Relaxed surfaces of PaPtTeSc3Sb3Ir3 (R3m)

Miller indices refer to the conventional cell with roughly a = 9.1 Å, c = 11.1 Å. A slab's termination, or an adsorbate's site, needn't be the most stable one. Unless it was free, the lattice is the bulk crystal's, which may come from another functional.

A (10-11) slab (6 Ir, 2 Pa, 2 Pt, 6 Sb, 6 Sc and 2 Te atoms), relaxed in r2SCAN with the first 10 atoms held:
24
Lattice="6.4124 0 0 -0.0273 6.4123 0 0 0 28.2895" pbc="T T F"
Sb 3.167 0.006 12.52
Pa 6.385 0.028 12.542
Sb 6.393 3.245 12.52
Sc 3.154 3.245 12.551
Ir 1.52 4.872 14.127
Pt 4.751 1.655 14.162
Sc 3.154 0.05 15.76
Sb 6.393 0.019 15.76
Te 3.12 3.278 15.779
Sc 6.349 3.259 15.76
Pt 4.758 1.648 8.262
Sb 0.052 6.333 9.156
Te 3.042 3.356 9.312
Sc 3.163 0.007 9.464
Sc 6.392 3.249 9.464
Ir 1.532 1.575 10.995
Ir 4.816 4.874 10.995
Ir 1.511 1.621 17.335
Ir 4.77 4.895 17.335
Sc 3.148 3.25 18.832
Sb 3.266 0.155 18.91
Sb 6.244 3.145 18.91
Pa 6.375 0.037 19.043
Ir 1.472 4.92 20.036

A (11-20) slab (9 Ir, 3 Pa, 3 Pt, 9 Sb, 9 Sc and 3 Te atoms), relaxed in r2SCAN:
36
Lattice="6.4124 0 0 0.0546 9.0876 0 0 0 29.0697" pbc="T T F"
Sb 0.3 6.45 7.609
Sc 3.22 6.621 8.05
Ir 4.96 8.468 8.031
Pa 6.364 0.017 9.801
Sb 3.159 0.079 9.994
Te 3.235 4.57 10.08
Sc 6.426 4.696 10.073
Ir 1.621 6.93 10.117
Pt 1.577 2.332 10.243
Ir 4.842 0.108 12.204
Sb 6.336 2.32 12.297
Sc 3.221 2.357 12.3
Ir 4.893 4.638 12.346
Sc 3.259 6.933 12.279
Sb 6.412 6.95 12.26
Sc 0.001 0.104 14.535
Te 3.251 0.126 14.535
Ir 1.574 2.379 14.535
Pa 0.029 4.646 14.535
Sb 3.226 4.608 14.535
Pt 1.66 6.953 14.535
Ir 4.893 4.638 16.724
Sb 6.336 2.32 16.773
Sc 3.221 2.357 16.77
Sc 3.259 6.933 16.791
Sb 6.412 6.95 16.81
Ir 4.842 0.108 16.866
Pt 1.577 2.332 18.826
Te 3.235 4.57 18.99
Sc 6.426 4.696 18.997
Ir 1.621 6.93 18.953
Sb 3.159 0.079 19.076
Pa 6.364 0.017 19.269
Sc 3.22 6.621 21.02
Ir 4.96 8.468 21.039
Sb 0.3 6.45 21.461

A (10-11) slab (6 Ir, 2 Pa, 2 Pt, 6 Sb, 6 Sc and 2 Te atoms), relaxed in r2SCAN with the first 12 atoms held:
24
Lattice="6.4124 0 0 -0.0273 6.4123 0 0 0 26.7273" pbc="T T F"
Pa 0 0 10.945
Sb 0.008 3.218 10.923
Sb 3.167 6.391 10.923
Sc 3.181 3.218 10.953
Ir 1.547 4.844 12.53
Pt 4.778 1.627 12.565
Sc 3.181 0.022 14.162
Sc 6.376 3.231 14.162
Te 3.147 3.251 14.182
Sb -0.019 6.404 14.163
Ir 1.547 1.606 15.782
Ir 4.786 4.858 15.782
Sb -0.026 6.411 7.581
Te 3.193 3.205 7.708
Sc -0.013 3.205 7.88
Sc 3.18 6.411 7.88
Ir 1.567 1.567 9.403
Ir 4.825 4.839 9.403
Sb 3.201 0.037 17.305
Sb 6.362 3.211 17.305
Sc 3.141 3.258 17.276
Pa -0.018 6.403 17.489
Ir 1.522 4.869 18.561
Pt 4.714 1.691 18.665

A (01-12) slab (9 Ir, 3 Pa, 3 Pt, 9 Sb, 9 Sc and 3 Te atoms), relaxed in r2SCAN with the first 12 atoms held:
36
Lattice="6.4124 0 0 0 9.0492 0 0 0 26.9104" pbc="T T F"
Pt 4.778 0 12.325
Sb 0.008 2.286 12.294
Sc 3.181 2.264 12.315
Ir 4.813 4.525 12.341
Sb 0.008 6.763 12.294
Sc 3.181 6.785 12.315
Sb 3.167 4.525 14.542
Te 3.147 0 14.617
Sc 6.376 0 14.589
Ir 1.547 2.295 14.58
Pa 6.385 4.525 14.573
Ir 1.547 6.754 14.58
Sb 0.114 2.363 7.58
Sb 0.114 6.686 7.58
Sc 3.242 2.267 7.931
Sc 3.242 6.782 7.931
Ir 4.786 0 8.01
Pt 4.821 4.525 8.051
Pa 6.341 0 9.891
Sb 3.107 0 10.083
Ir 1.615 2.233 10.082
Te 3.114 4.525 10.112
Sc 6.4 4.525 10.059
Ir 1.615 6.816 10.082
Sb 6.338 2.207 16.798
Pt 4.769 4.525 16.842
Sb 6.338 6.842 16.798
Sc 3.138 2.251 16.888
Sc 3.138 6.798 16.888
Ir 4.862 0 16.953
Ir 1.466 2.14 18.897
Sc 0.011 4.525 18.949
Ir 1.466 6.909 18.897
Pa 0.008 0 19.21
Sb 3.243 0 19.236
Te 3.186 4.525 19.26

A (11-23) slab (12 Ir, 4 Pa, 4 Pt, 12 Sb, 12 Sc and 4 Te atoms), relaxed in r2SCAN with the first 16 atoms held:
48
Lattice="6.4124 0 0 -0.0273 14.3141 0 0 0 26.9488" pbc="T T F"
Te 3.093 12.922 11.344
Pt 4.724 3.614 12.044
Ir 1.493 10.735 12.038
Sb 6.366 1.436 12.74
Sb 3.112 8.608 12.71
Pa 6.33 8.618 12.739
Sc 3.126 1.463 12.753
Ir 1.493 6.506 13.454
Ir 4.731 13.642 13.495
Te 3.093 4.341 14.217
Sc 6.322 4.332 14.191
Sc 3.099 11.491 14.188
Sb 6.338 11.505 14.161
Ir 1.493 2.153 14.911
Pt 4.696 9.347 14.916
Sb 3.112 0.027 15.582
Ir 4.884 1.786 8.152
Sb 0.124 13.994 8.282
Te 3.188 7.173 8.443
Sc 3.112 14.281 8.625
Sc 0.104 7.281 8.755
Pt 4.731 12.182 9.401
Ir 1.473 5.043 9.491
Pa 6.355 2.837 9.682
Sb 6.375 10.074 9.721
Sb 3.103 2.907 9.83
Sc 3.109 9.95 9.919
Ir 1.56 0.758 10.633
Ir 4.825 7.919 10.695
Sc 3.113 5.773 11.318
Sc 6.328 12.924 11.327
Sb 6.284 5.716 11.396
Sc 3.082 7.175 15.632
Sb 6.281 7.166 15.589
Pa 6.332 0.03 15.699
Ir 1.532 12.229 16.255
Ir 4.808 5.088 16.387
Sc 3.124 2.962 17.012
Sc 6.293 10.113 17.015
Sb 6.292 2.89 17.101
Te 3.079 10.045 17.128
Ir 1.443 7.841 17.552
Pt 4.662 0.637 17.675
Sc 3.174 12.733 18.274
Pa -0.001 5.834 18.528
Sb 3.306 6.043 18.598
Sb 0.018 12.743 18.615
Ir 1.524 4.056 18.835

A (21-31) slab (12 Ir, 4 Pa, 4 Pt, 12 Sb, 12 Sc and 4 Te atoms), relaxed in r2SCAN with the first 14 atoms held:
48
Lattice="6.4124 0 0 0.0818 14.3627 0 0 0 26.9101" pbc="T T F"
Pt 1.689 10.805 12.039
Ir 4.865 3.597 12.065
Sc 3.259 5.77 12.75
Sb 6.432 5.757 12.723
Sc 0.091 12.953 12.752
Te 3.32 12.979 12.761
Ir 4.892 7.93 13.434
Ir 1.599 0.769 13.476
Pa 0.028 2.888 14.179
Sb 3.245 2.858 14.169
Sc 3.286 10.082 14.185
Sb 6.459 10.055 14.199
Pt 1.662 5.067 14.902
Ir 4.92 12.222 14.928
Ir 1.719 12.689 8.103
Sb 3.403 0.306 8.318
Sb 0.136 7.021 8.325
Pa 0.049 0.008 8.392
Sc 3.365 7.041 8.711
Pt 1.582 2.15 9.351
Ir 4.814 9.228 9.399
Sb 6.438 11.458 9.762
Te 3.229 4.324 9.886
Sc 6.395 4.426 9.932
Sc 3.333 11.54 9.957
Ir 5.01 13.715 10.524
Ir 1.665 6.488 10.701
Pa 6.401 8.61 11.204
Sc 3.239 1.456 11.326
Sb 6.369 1.457 11.333
Sb 3.19 8.603 11.394
Te 3.236 7.225 15.532
Sb 6.441 14.315 15.533
Sc 3.256 0.04 15.603
Sc 6.44 7.22 15.61
Ir 4.955 2.194 16.229
Ir 1.68 9.378 16.268
Sc 3.289 4.303 16.994
Sb 3.232 11.511 17.052
Sb 0.059 4.391 17.226
Pa 6.451 11.379 17.2
Ir 4.834 6.488 17.424
Pt 1.677 13.744 17.499
Sc 0.232 1.652 18.166
Sc 3.271 8.517 18.274
Te 3.305 1.487 18.478
Sb 0.234 8.25 18.628
Ir 5 10.401 18.78
